Relaxed structures from a DFT study of one Kr atom in hydrogenated amorphous silicon carbide (SiC:H) with 42% H (modelled as Si40C44H60)

They can include metastable forms, forms that only their symmetry keeps from distorting, and reference structures, such as a clean host or a free molecule. Many lattices were held, and may come from another functional. Learned potentials proposed many of the starting structures, and made any amorphous part.

A cell of the film with one added Kr (44 C, 60 H, 1 Kr and 40 Si atoms), relaxed in r2SCAN+rVV10:
145
Lattice="11.5108 0.0147 0.3365 0.017 11.3964 0.351 0.337 0.3487 11.2962" pbc="T T T"
C 2.86 0.785 0.289
H 0.677 6.463 0.278
H 7.403 1.215 0.366
Si 1.093 1.457 0.448
H 10.183 3.807 0.45
H 6.638 8.008 0.546
C 4.144 3.737 0.606
H 8.942 6.17 0.614
H 3.209 4.3 0.707
C 8.011 0.473 0.932
C 11.13 0.318 1.016
Si 10.347 8.062 0.975
H 5.341 10.142 1.109
Si 9.583 1.468 1.242
H 6.945 5.348 1.401
C 9.44 6.552 1.514
H 4.549 3.55 1.605
Si 1.673 8.92 1.705
H 10.192 5.795 1.784
C 1.029 2.519 2.002
H 1.765 3.334 2.035
C 5.241 10.505 2.139
H 1.897 5.708 2.204
Si 6.717 0.149 2.297
H 4.695 6.689 2.264
Si 3.563 11.428 2.257
H 6.682 8.432 2.39
C 11.224 8.903 2.445
H 6.203 1.542 2.507
H 11.554 2.996 2.47
H 7.763 4.253 2.496
C 7.169 5.177 2.463
H 9.618 1.979 2.644
Si 2.303 7.05 2.703
H 8.268 8.986 2.774
Si 8.286 6.631 2.94
C 2.752 9.868 2.931
Si 11.013 10.68 2.879
H 6.222 4.986 2.961
H 3.766 2.252 3.114
C 4.171 7.202 3.087
C 7.47 8.308 3.139
Si 4.419 9.111 3.209
C 3.336 1.259 3.284
H 9.632 10.854 3.38
Si 1.488 1.466 3.549
H 11.39 4.949 3.82
C 0.633 11.166 4.028
H 3.813 0.847 4.182
C 1.229 7.721 4.19
Si 10.873 8.088 4.215
H 4.126 4.818 4.284
H 1.883 5.067 4.296
C 7.286 11.002 4.371
C 9.383 6.644 4.463
Si 1.799 9.686 4.5
H 8.318 11.321 4.522
H 0.614 3.415 4.645
H 6.653 0.21 4.702
Si 4.511 6.211 4.678
Si 6.924 9.195 4.732
H 8.537 3.709 4.767
H 6.497 4.887 4.829
Si 10.452 5.236 4.945
C 5.075 9.234 4.95
H 9.998 2.755 5.021
H 9.781 0.422 5.095
C 1.225 2.609 5.062
H 2.215 3.071 5.197
Si 1.595 6.201 5.199
C 9.48 3.669 5.328
C 6.283 5.828 5.338
H 4.822 8.261 5.402
Kr 5.65 2.615 5.749
H 4.477 0.288 5.799
Si 7.986 6.596 5.813
C 10.595 9.157 5.786
Si 11.008 11.035 5.774
C 3.196 6.599 6.066
H 5.983 5.493 6.344
C 7.575 8.328 6.293
C 11.485 5.916 6.408
C 2.512 9.793 6.403
Si 4.392 10.229 6.364
H 8.255 11.479 6.549
Si 0.596 2.129 6.781
H 3.435 5.855 6.844
Si 9.079 9.154 6.915
Si 11.397 7.776 6.999
Si 2.321 8.025 7.019
C 11.551 0.343 7.072
Si 9.178 3.775 7.161
C 8.429 5.529 7.384
C 8.476 10.9 7.449
H 5.407 7.128 7.526
Si 0.275 4.911 7.617
H 8.148 2.817 7.66
H 1.73 4.6 7.72
H 7.418 5.237 7.727
Si 6.392 8.213 7.748
H 3.802 0.417 7.918
C 5.498 9.843 7.881
Si 1.541 10.777 7.861
H 6.395 1.029 8.034
C 10.812 3.34 8.017
C 10.011 8.07 8.241
Si 9.986 11.392 8.43
C 2.859 0.318 8.473
H 4.463 3.122 8.454
Si 6.891 11.02 8.459
Si 2.184 2.072 8.582
Si 8.88 6.707 8.78
C 2.732 7.778 8.826
H 4.86 9.812 8.776
H 2.574 6.706 9.02
H 3.801 7.96 8.993
H 11.521 5.774 9.141
C 3.627 3.131 9.166
H 3.312 4.176 9.287
C 7.333 7.633 9.299
C 0.663 10.05 9.416
Si 10.429 9.422 9.452
C 9.94 0.874 9.688
Si 10.688 2.601 9.776
H 6.646 6.91 9.772
C 0.923 2.027 9.928
H 9.364 5.929 9.955
Si 1.711 8.694 10.103
C 7.254 10.623 10.23
H 11.508 6.985 10.496
H 4.813 11.006 10.451
Si 3.367 11.196 10.601
H 5.633 1.952 10.678
Si 7.724 8.87 10.663
H 6.4 11.001 10.791
Si 11.607 11.696 10.781
Si 4.269 2.539 10.864
C 0.528 7.553 10.926
C 9.519 9.386 11.117
Si 8.806 11.207 11.066
H 8.903 3.657 11.222
C 9.942 3.317 11.338
C 2.785 9.561 11.314
H 5.194 4.732 11.373
H 3.717 8.989 11.488

A cell of the film with one added Kr (44 C, 60 H, 1 Kr and 40 Si atoms), relaxed in r2SCAN+rVV10:
145
Lattice="11.5108 0.0147 0.3365 0.017 11.3964 0.351 0.337 0.3487 11.2962" pbc="T T T"
C 2.811 0.751 0.309
H 0.667 6.46 0.275
H 7.409 1.249 0.36
Si 1.066 1.435 0.468
H 10.434 3.71 0.513
H 2.755 4.227 0.503
H 6.622 8.037 0.514
C 3.759 3.797 0.595
H 8.898 6.199 0.588
C 8.007 0.496 0.92
C 11.114 0.292 1.018
Si 10.343 8.062 0.964
H 5.342 10.142 1.101
Si 9.595 1.455 1.26
H 6.884 5.378 1.433
C 9.417 6.556 1.487
H 3.998 3.714 1.659
H 10.157 5.779 1.733
Si 1.688 8.899 1.705
C 0.992 2.491 2.028
H 1.691 3.335 2.064
C 5.243 10.503 2.131
H 1.916 5.693 2.227
Si 6.712 0.162 2.285
H 4.719 6.682 2.279
Si 3.558 11.413 2.262
H 6.697 8.443 2.372
C 11.24 8.882 2.438
H 6.19 1.551 2.495
H 11.503 2.928 2.517
H 7.768 4.266 2.462
C 7.162 5.183 2.479
H 9.613 1.932 2.673
Si 2.325 7.036 2.713
H 8.281 8.988 2.77
Si 8.29 6.635 2.931
C 2.762 9.851 2.931
Si 11.02 10.657 2.88
H 6.244 4.968 3.019
H 3.77 2.244 3.099
C 4.195 7.189 3.104
C 7.477 8.316 3.13
Si 4.432 9.107 3.21
C 3.343 1.252 3.284
H 9.64 10.814 3.388
Si 1.494 1.452 3.56
H 11.439 4.987 3.803
C 0.645 11.152 4.026
H 3.833 0.859 4.183
C 1.245 7.717 4.193
Si 10.887 8.08 4.206
H 4.131 4.789 4.304
H 1.91 5.061 4.315
C 9.402 6.645 4.442
C 7.293 11.02 4.359
Si 1.811 9.678 4.5
H 8.328 11.335 4.497
H 6.669 0.237 4.691
H 0.661 3.421 4.659
H 8.594 3.701 4.731
Si 4.531 6.182 4.692
Si 6.933 9.209 4.721
H 6.482 4.779 4.94
Si 10.488 5.248 4.923
C 5.085 9.257 4.947
H 10.062 2.762 4.997
H 9.795 0.423 5.082
C 1.249 2.598 5.075
H 2.25 3.035 5.218
Si 1.616 6.203 5.207
C 9.537 3.675 5.292
C 6.295 5.769 5.373
H 4.82 8.291 5.407
H 4.532 0.344 5.819
Si 8.008 6.584 5.792
C 10.605 9.153 5.772
Si 11.017 11.03 5.769
C 3.218 6.603 6.073
C 7.584 8.32 6.269
H 5.992 5.526 6.406
C 11.503 5.922 6.407
C 2.532 9.809 6.397
Si 4.411 10.267 6.359
H 8.276 11.478 6.53
Si 0.606 2.123 6.79
H 3.447 5.866 6.86
Si 9.09 9.151 6.898
Si 11.416 7.786 6.991
Si 2.345 8.037 7.014
C 11.556 0.338 7.069
Si 9.21 3.779 7.121
C 8.477 5.54 7.353
C 8.49 10.899 7.431
H 8.159 2.81 7.544
H 5.412 7.146 7.526
Si 0.291 4.911 7.614
H 1.745 4.586 7.717
H 7.461 5.254 7.669
Si 6.405 8.227 7.729
H 3.801 0.403 7.934
H 6.405 1.052 7.95
C 5.513 9.858 7.869
Si 1.542 10.771 7.861
C 10.822 3.342 8.02
C 10.028 8.087 8.228
Si 6.901 11.039 8.43
Si 9.989 11.4 8.425
C 2.856 0.294 8.483
H 4.532 2.848 8.454
Si 2.19 2.051 8.593
Si 8.905 6.721 8.758
C 2.74 7.784 8.822
H 4.878 9.821 8.766
H 2.584 6.71 9.009
H 3.807 7.968 9.002
C 3.697 3.036 9.141
H 11.551 5.777 9.138
H 3.518 4.12 9.155
C 7.355 7.654 9.276
Si 10.428 9.433 9.45
C 0.662 10.05 9.418
C 9.941 0.891 9.681
Si 10.7 2.612 9.789
H 6.658 6.947 9.752
C 0.928 2.021 9.939
H 9.407 5.958 9.934
Kr 6.96 4.118 9.975
Si 1.709 8.689 10.099
C 7.258 10.653 10.206
H 11.503 6.978 10.487
H 4.811 11.034 10.472
Si 7.727 8.895 10.64
Si 3.357 11.181 10.612
H 6.4 11.021 10.771
Si 11.604 11.694 10.78
Si 4.183 2.536 10.924
C 0.522 7.548 10.916
H 5.565 1.98 10.954
C 9.516 9.403 11.114
Si 8.805 11.228 11.057
C 2.794 9.537 11.313
C 10.057 3.33 11.404
H 9.08 3.817 11.39
H 4.786 4.872 11.45
H 3.724 8.959 11.471

A cell of the film with one added Kr (44 C, 60 H, 1 Kr and 40 Si atoms), relaxed in r2SCAN+rVV10:
145
Lattice="11.5108 0.0147 0.3365 0.017 11.3964 0.351 0.337 0.3487 11.2962" pbc="T T T"
C 2.854 0.756 0.265
H 0.639 6.489 0.258
H 7.375 1.249 0.393
Si 1.097 1.46 0.424
H 10.18 3.828 0.445
H 6.607 8.072 0.522
H 8.88 6.203 0.609
C 4.766 3.197 0.743
C 7.997 0.5 0.934
C 11.12 0.334 1.001
Si 10.308 8.085 0.961
H 5.351 10.151 1.116
Si 9.579 1.489 1.236
H 4.071 3.836 1.293
H 6.865 5.388 1.447
H 5.296 2.578 1.474
C 9.395 6.577 1.504
Si 1.643 8.917 1.701
H 10.151 5.815 1.751
C 1.053 2.537 1.968
H 1.81 3.337 1.984
H 0.078 3.026 2.087
C 5.242 10.517 2.145
H 1.909 5.71 2.214
Si 3.556 11.431 2.244
Si 6.734 0.133 2.322
H 4.709 6.702 2.326
H 6.636 8.405 2.391
C 11.201 8.911 2.435
H 7.751 4.264 2.458
C 7.146 5.181 2.49
H 6.252 1.514 2.618
H 9.625 2.002 2.637
Si 2.298 7.059 2.713
H 8.216 8.982 2.765
Si 8.263 6.634 2.947
C 2.739 9.875 2.91
Si 11 10.695 2.861
H 6.228 4.959 3.028
H 3.763 2.261 3.093
C 4.162 7.211 3.13
C 7.428 8.299 3.139
Si 4.405 9.126 3.217
C 3.331 1.269 3.27
H 9.62 10.874 3.356
Si 1.485 1.489 3.53
H 11.382 4.976 3.813
C 0.618 11.192 4.007
H 3.813 0.864 4.168
C 1.21 7.747 4.185
Si 10.85 8.107 4.204
H 4.085 4.811 4.317
H 1.868 5.092 4.305
C 7.31 10.974 4.384
C 9.36 6.652 4.464
Si 1.787 9.723 4.48
H 8.354 11.254 4.518
H 0.606 3.437 4.626
H 6.707 0.214 4.713
Si 4.487 6.201 4.713
Si 6.899 9.185 4.737
H 8.534 3.722 4.759
Si 10.441 5.255 4.939
C 1.217 2.631 5.044
H 9.996 2.772 5.023
H 6.43 4.785 4.951
C 5.052 9.273 4.954
H 9.771 0.462 5.073
H 2.207 3.094 5.177
Si 1.576 6.23 5.201
C 9.476 3.687 5.323
C 6.249 5.772 5.395
H 4.763 8.314 5.415
H 4.525 0.368 5.817
Si 7.961 6.578 5.822
C 10.563 9.187 5.759
Si 10.991 11.064 5.755
C 3.171 6.635 6.076
C 7.548 8.316 6.288
H 5.945 5.519 6.426
C 11.465 5.947 6.403
C 2.501 9.857 6.375
Si 4.389 10.292 6.358
H 8.249 11.496 6.522
Si 0.588 2.159 6.768
H 3.39 5.916 6.88
Si 9.054 9.168 6.893
Si 11.378 7.816 6.971
Si 2.283 8.087 6.975
C 11.53 0.376 7.056
Si 9.168 3.791 7.155
C 8.428 5.542 7.398
C 8.463 10.916 7.422
H 8.131 2.83 7.633
Si 0.26 4.939 7.609
H 5.374 7.153 7.559
H 1.716 4.629 7.702
Si 6.371 8.234 7.747
H 7.423 5.253 7.758
Si 1.522 10.817 7.847
H 3.796 0.434 7.919
H 6.375 1.064 7.916
C 5.485 9.871 7.868
C 10.804 3.364 8.008
C 10.005 8.105 8.221
Si 6.875 11.058 8.419
Si 9.963 11.423 8.411
C 2.849 0.347 8.47
Si 2.173 2.104 8.584
H 4.325 3.491 8.559
Si 8.886 6.743 8.771
C 2.67 7.849 8.772
H 4.856 9.852 8.768
H 2.557 6.77 8.947
H 3.731 8.068 8.922
H 11.513 5.797 9.136
C 3.526 3.238 9.27
C 7.341 7.672 9.283
Si 10.402 9.459 9.435
C 0.632 10.089 9.398
H 3.034 4.176 9.565
C 9.916 0.908 9.671
Si 10.677 2.626 9.767
H 6.681 6.934 9.758
C 0.905 2.035 9.915
H 9.368 5.98 9.957
Si 1.65 8.713 10.077
H 5.501 1.662 10.229
C 7.231 10.677 10.199
H 11.443 6.985 10.49
H 4.76 10.87 10.451
Si 7.702 8.919 10.639
Si 3.33 11.165 10.59
Si 4.333 2.408 10.78
H 6.369 11.043 10.758
Si 11.581 11.718 10.765
C 0.474 7.566 10.9
Kr 4.467 6.489 11.049
Si 8.78 11.249 11.05
C 9.493 9.426 11.102
H 8.898 3.684 11.219
C 9.936 3.341 11.332
C 2.711 9.558 11.306
H 3.649 9.004 11.479
H 5.857 4.177 11.561

A cell of the film with one added Kr (44 C, 60 H, 1 Kr and 40 Si atoms), relaxed in r2SCAN+rVV10:
145
Lattice="11.5108 0.0147 0.3365 0.017 11.3964 0.351 0.337 0.3487 11.2962" pbc="T T T"
H 0.686 6.468 0.247
C 2.869 0.79 0.258
H 7.412 1.221 0.336
Si 1.102 1.463 0.417
H 10.193 3.812 0.421
H 6.647 8.01 0.515
C 4.188 3.725 0.586
H 8.955 6.174 0.583
H 3.259 4.289 0.726
C 8.02 0.479 0.902
Si 10.356 8.068 0.945
C 11.139 0.323 0.986
H 5.348 10.147 1.079
Si 9.592 1.473 1.212
H 7.016 5.288 1.363
C 9.45 6.557 1.485
H 4.623 3.519 1.568
Si 1.681 8.927 1.675
H 10.204 5.801 1.756
C 1.037 2.525 1.971
H 1.774 3.34 2.005
C 5.249 10.51 2.109
H 1.904 5.715 2.173
H 4.7 6.696 2.234
Si 3.572 11.434 2.227
Si 6.726 0.153 2.266
H 11.562 3.001 2.439
C 7.173 5.18 2.445
H 6.698 8.448 2.356
C 11.233 8.909 2.415
H 6.212 1.546 2.476
H 9.626 1.984 2.615
H 7.723 4.238 2.576
Si 2.31 7.056 2.673
H 8.284 8.991 2.751
Si 11.021 10.686 2.849
H 6.191 5.058 2.896
Si 8.295 6.636 2.908
C 2.76 9.875 2.901
H 3.772 2.26 3.08
C 4.177 7.207 3.057
C 7.481 8.315 3.108
Si 4.427 9.117 3.179
C 3.345 1.266 3.253
H 9.641 10.861 3.35
Si 1.496 1.472 3.519
H 11.399 4.955 3.791
C 0.641 11.173 3.998
H 3.822 0.856 4.151
C 1.236 7.727 4.16
Si 10.88 8.094 4.185
H 4.133 4.825 4.257
H 1.892 5.074 4.266
C 7.295 11.007 4.34
C 9.391 6.65 4.432
Si 1.807 9.693 4.471
H 8.326 11.327 4.492
H 0.624 3.422 4.615
Si 4.519 6.219 4.649
H 6.661 0.214 4.67
H 8.545 3.715 4.741
Si 6.933 9.2 4.702
H 6.505 4.899 4.783
Si 10.46 5.242 4.915
C 5.084 9.239 4.919
C 1.234 2.615 5.032
H 10.007 2.76 4.992
H 9.788 0.428 5.065
H 2.225 3.076 5.167
Si 1.603 6.208 5.169
C 9.49 3.675 5.299
C 6.292 5.834 5.304
H 4.83 8.267 5.372
Kr 5.663 2.625 5.723
Si 11.016 11.041 5.744
H 4.487 0.294 5.769
Si 7.994 6.601 5.782
C 10.602 9.163 5.756
C 3.204 6.606 6.037
H 5.993 5.487 6.306
C 7.583 8.333 6.262
Si 4.401 10.235 6.334
C 11.493 5.923 6.379
C 2.52 9.8 6.373
H 8.262 11.485 6.519
Si 0.604 2.136 6.751
H 3.443 5.862 6.814
Si 9.087 9.16 6.886
C 11.559 0.349 7.042
Si 11.405 7.783 6.969
Si 2.329 8.032 6.99
Si 9.187 3.781 7.132
C 8.437 5.534 7.353
C 8.485 10.906 7.42
H 5.417 7.131 7.494
H 8.158 2.823 7.631
Si 0.284 4.917 7.588
H 1.739 4.607 7.688
H 7.426 5.243 7.696
Si 6.4 8.218 7.717
Si 1.549 10.784 7.831
H 3.812 0.423 7.888
C 5.506 9.848 7.851
H 6.402 1.033 8.005
C 10.821 3.346 7.988
C 10.019 8.075 8.21
C 2.868 0.325 8.443
H 4.46 3.166 8.43
Si 6.899 11.024 8.429
Si 9.994 11.398 8.4
Si 2.193 2.079 8.552
Si 8.889 6.712 8.749
H 4.868 9.816 8.745
C 2.741 7.785 8.796
H 2.583 6.713 8.99
H 3.81 7.967 8.963
C 3.626 3.147 9.144
H 11.531 5.78 9.112
H 3.29 4.184 9.282
C 7.341 7.638 9.268
Si 10.437 9.428 9.421
C 0.672 10.056 9.385
C 9.948 0.88 9.658
Si 10.696 2.607 9.747
H 6.655 6.915 9.741
C 0.931 2.032 9.898
H 9.372 5.934 9.924
Si 1.719 8.7 10.072
C 7.263 10.627 10.2
H 4.821 11.007 10.421
H 11.516 6.991 10.466
H 5.638 1.944 10.623
Si 7.733 8.874 10.632
Si 3.376 11.201 10.57
Si 4.282 2.541 10.831
H 6.408 11.005 10.762
Si 11.615 11.701 10.751
C 0.536 7.559 10.895
Si 8.814 11.211 11.036
C 9.527 9.39 11.086
H 8.912 3.662 11.194
C 9.951 3.323 11.31
H 5.224 4.728 11.343
C 2.793 9.567 11.284
H 3.725 8.995 11.458

A cell of the film with one added Kr (44 C, 60 H, 1 Kr and 40 Si atoms), relaxed in r2SCAN+rVV10:
145
Lattice="11.2553 -0.079 0.1815 -0.0796 11.4437 -0.0946 0.1815 -0.0948 11.2771" pbc="T T T"
Si 0.401 6.78 0.039
C 0.79 2.993 0.051
H 6.094 7.764 0.108
C 2.007 5.891 0.341
C 6.625 2.821 0.372
C 1.693 0.093 0.609
H 9.587 5.565 0.575
H 1.775 8.852 0.681
H 3.255 3.564 0.883
Si 7.901 1.586 1.005
Si 1.912 4.18 0.987
H 2.71 6.459 0.96
H 4.341 10.01 1.005
C 9.372 2.812 1.087
H 4.453 1.692 1.21
H 6.393 3.508 1.201
Si 8.84 7.985 1.163
Si 11.016 11.254 1.204
H 7.615 5.787 1.322
Si 11.007 2.045 1.566
C 10.702 7.644 1.555
C 8.038 9.682 1.626
H 8.989 3.671 1.654
H -0.032 8.619 1.719
H 6.975 9.428 1.759
C 7.838 6.622 2
C 4.192 1.42 2.235
Si 2.374 0.744 2.26
H 6.876 7.002 2.359
H 10.685 6.963 2.42
H 5.415 10.384 2.498
C 7.41 0.961 2.774
C 0.87 1.864 2.827
H 4.024 4.194 2.775
C 1.475 4.634 2.781
H 0.422 4.974 2.755
H 8.367 6.216 2.871
Si 5.55 0.351 3.039
C 10.439 10.803 2.987
Si 8.499 10.891 3.036
H 2.07 5.511 3.054
Kr 3.843 7.878 3.341
Si 4.296 2.891 3.427
H 8.565 3.42 3.541
H 9.667 8.155 3.825
H 2.106 10.084 3.788
C 2.018 11.173 3.766
Si 1.44 3.182 3.922
Si 0.367 0.517 4.007
Si 7.55 2.42 3.955
Si 10.153 9.461 4.338
C 5.869 3.119 4.358
H 6.093 5.885 4.361
H 6.987 8.201 4.63
C 2.998 2.465 4.705
C 5.032 0.322 4.87
C 8.638 10.402 4.874
Si 3.157 0.584 5.123
H 9.794 4.696 5.115
H 3.296 5.426 5.133
H 5.215 10.778 5.157
Si 5.739 4.757 5.262
H 0.876 8.575 5.364
Si 5.862 1.791 5.722
C 7.81 1.859 5.728
Si 7.617 9.072 5.663
Si 0.095 3.091 5.753
H 10.223 6.645 5.802
C 11.202 9.008 5.833
C 10.966 1.082 5.931
C 3.952 4.979 5.893
Si 9.103 0.492 6.1
C 9.888 4.166 6.07
H 0.229 9.989 6.206
Si 3.242 3.289 6.335
H 4.411 8.304 6.554
H 6.226 10.954 6.645
Si 8.278 3.452 6.651
H 4.009 5.705 6.71
C 6.817 4.744 6.805
H 10.158 4.923 6.813
Si 10.211 7.705 6.839
C 6.562 9.946 6.836
C 2.573 0.261 6.944
H 2.508 8.987 6.913
C 1.474 3.081 7.102
C 8.409 8.101 7.139
C 4.787 2.363 7.174
Si 1.029 1.225 7.276
H 2.805 7.14 7.515
Si 5.244 8.991 7.574
Si 7.303 6.493 7.736
C 8.77 0.044 7.896
H 0.182 6.099 7.85
Si 2.632 10.096 7.876
H 8.66 2.938 7.99
H 1.254 3.618 8.035
Si 3.979 0.873 8.064
Si 5.784 3.689 8.095
Si 7.874 9.848 8.12
H 7.921 0.688 8.191
H 2.37 5.736 8.422
C 10.975 6.956 8.403
H 10.478 9.781 8.436
C 4.397 10.486 8.409
H 9.583 0.338 8.55
C 2.727 6.772 8.546
C 5.925 7.523 8.64
H 8.399 4.479 8.736
H 6.76 2.907 8.893
C 0.498 0.856 9.065
C 8.204 5.501 9.056
H 3.02 2.671 9.177
Si 4.466 6.531 9.312
Si 1.199 7.697 9.257
H 10.843 1.357 9.438
C 4.818 4.694 9.35
C 1.595 9.558 9.375
H 3.844 4.221 9.508
Si 11.26 10.451 9.508
C 3.307 1.706 9.618
H 10.156 3.071 9.582
Si 9.682 6.352 9.692
C 7.168 9.952 9.928
H 7.572 5.422 9.955
Si 5.356 10.588 10.018
H 9.286 8.61 10.087
Si 7.009 8.115 10.175
H 4.115 1.95 10.315
H 5.349 4.52 10.298
H 5.564 0.562 10.501
Si 1.709 1.371 10.498
C 8.813 7.743 10.542
H 2.624 5.753 10.622
H 4.376 6.899 10.737
H 7.297 3.312 10.865
Si 10.586 3.522 10.933
C 10.498 5.356 11.037
H 4.466 8.609 11.13
Si 2.435 9.86 11.076
C 10.271 10.352 11.076
H 5.872 2.35 11.242
C 4.288 9.687 11.235
H 10.423 9.289 11.292
Si 8.382 10.658 11.295

A cell of the film with one added Kr (44 C, 60 H, 1 Kr and 40 Si atoms), relaxed in r2SCAN+rVV10:
145
Lattice="11.2553 -0.079 0.1815 -0.0796 11.4437 -0.0946 0.1815 -0.0948 11.2771" pbc="T T T"
C 0.816 2.972 0.045
Si 0.427 6.761 0.034
H 6.122 7.744 0.104
C 2.033 5.871 0.334
C 6.65 2.801 0.367
C 1.718 0.073 0.603
H 9.611 5.545 0.57
H 1.801 8.831 0.675
H 3.281 3.543 0.877
Si 7.926 1.566 1
Si 1.938 4.159 0.981
H 2.737 6.439 0.95
H 4.366 9.99 0.999
C 9.397 2.792 1.08
H 4.478 1.671 1.204
H 6.424 3.494 1.193
Si 8.867 7.965 1.156
Si 11.041 11.234 1.198
H 7.595 5.794 1.289
C 10.729 7.626 1.55
Si 11.032 2.026 1.56
H 9.013 3.652 1.646
C 8.063 9.661 1.619
H -0.005 8.601 1.713
H 7 9.407 1.753
C 7.865 6.597 1.988
C 4.218 1.399 2.229
Si 2.399 0.724 2.255
H 10.712 6.945 2.415
H 6.928 6.987 2.397
H 5.441 10.363 2.493
H 0.449 4.955 2.75
C 7.435 0.941 2.768
C 0.895 1.844 2.821
H 4.051 4.173 2.768
C 1.501 4.614 2.775
H 8.416 6.146 2.822
Si 5.575 0.33 3.033
H 2.097 5.49 3.047
C 10.464 10.783 2.981
Si 8.524 10.87 3.03
Kr 3.877 7.856 3.346
Si 4.322 2.87 3.421
H 8.591 3.4 3.534
H 9.69 8.135 3.819
H 2.13 10.064 3.782
C 2.043 11.153 3.761
Si 7.575 2.399 3.949
Si 1.466 3.162 3.917
Si 0.393 0.497 4.001
Si 10.178 9.441 4.332
C 5.895 3.098 4.353
H 6.117 5.864 4.356
H 7.013 8.181 4.624
C 3.024 2.444 4.699
C 5.058 0.301 4.864
C 8.664 10.381 4.868
Si 3.183 0.564 5.117
H 9.82 4.677 5.112
H 3.321 5.403 5.127
H 5.24 10.757 5.151
Si 5.764 4.737 5.256
H 0.901 8.552 5.355
Si 5.888 1.77 5.716
C 7.836 1.838 5.722
Si 0.121 3.071 5.747
Si 7.644 9.051 5.657
H 10.249 6.624 5.797
C 11.228 8.987 5.826
C 10.992 1.062 5.925
C 3.978 4.958 5.888
Si 9.129 0.471 6.094
C 9.914 4.145 6.065
H 0.258 9.967 6.198
Si 3.268 3.268 6.33
H 4.437 8.282 6.549
Si 8.303 3.431 6.646
H 6.25 10.932 6.638
H 4.033 5.685 6.703
C 6.843 4.724 6.799
H 10.183 4.901 6.81
Si 10.237 7.684 6.833
C 6.587 9.924 6.829
C 2.599 0.24 6.938
H 2.533 8.967 6.906
C 1.5 3.06 7.097
C 8.435 8.081 7.133
C 4.813 2.341 7.168
Si 1.055 1.204 7.271
H 2.834 7.127 7.512
Si 5.269 8.969 7.569
Si 7.33 6.472 7.73
H 0.209 6.079 7.845
C 8.795 0.023 7.89
Si 2.658 10.075 7.87
H 8.684 2.916 7.985
H 1.28 3.597 8.029
Si 4.005 0.852 8.058
Si 5.81 3.669 8.088
Si 7.899 9.827 8.114
H 7.946 0.667 8.184
H 2.398 5.719 8.413
C 11.002 6.936 8.397
H 10.504 9.761 8.43
C 4.423 10.464 8.404
H 9.607 0.317 8.544
C 2.754 6.755 8.541
C 5.952 7.502 8.635
H 8.428 4.459 8.729
H 6.785 2.889 8.889
C 8.232 5.48 9.05
C 0.524 0.836 9.059
H 3.046 2.649 9.171
C 4.837 4.672 9.339
Si 4.494 6.511 9.307
Si 1.225 7.678 9.251
H 10.868 1.337 9.432
C 1.62 9.538 9.37
H 3.857 4.205 9.479
Si 11.286 10.431 9.502
C 3.334 1.684 9.613
H 10.184 3.054 9.574
Si 9.709 6.332 9.687
H 7.599 5.399 9.948
C 7.194 9.931 9.922
Si 5.382 10.566 10.012
H 9.313 8.591 10.079
Si 7.036 8.095 10.169
H 4.141 1.929 10.309
H 5.354 4.486 10.293
H 5.59 0.541 10.496
Si 1.734 1.351 10.493
C 8.84 7.723 10.535
H 2.647 5.73 10.613
H 4.406 6.875 10.733
H 7.319 3.286 10.854
Si 10.612 3.503 10.927
C 10.524 5.336 11.033
H 4.491 8.588 11.126
Si 2.461 9.839 11.071
C 10.296 10.332 11.071
H 5.894 2.331 11.242
C 4.314 9.666 11.23
H 10.449 9.27 11.287
Si 8.407 10.637 11.289
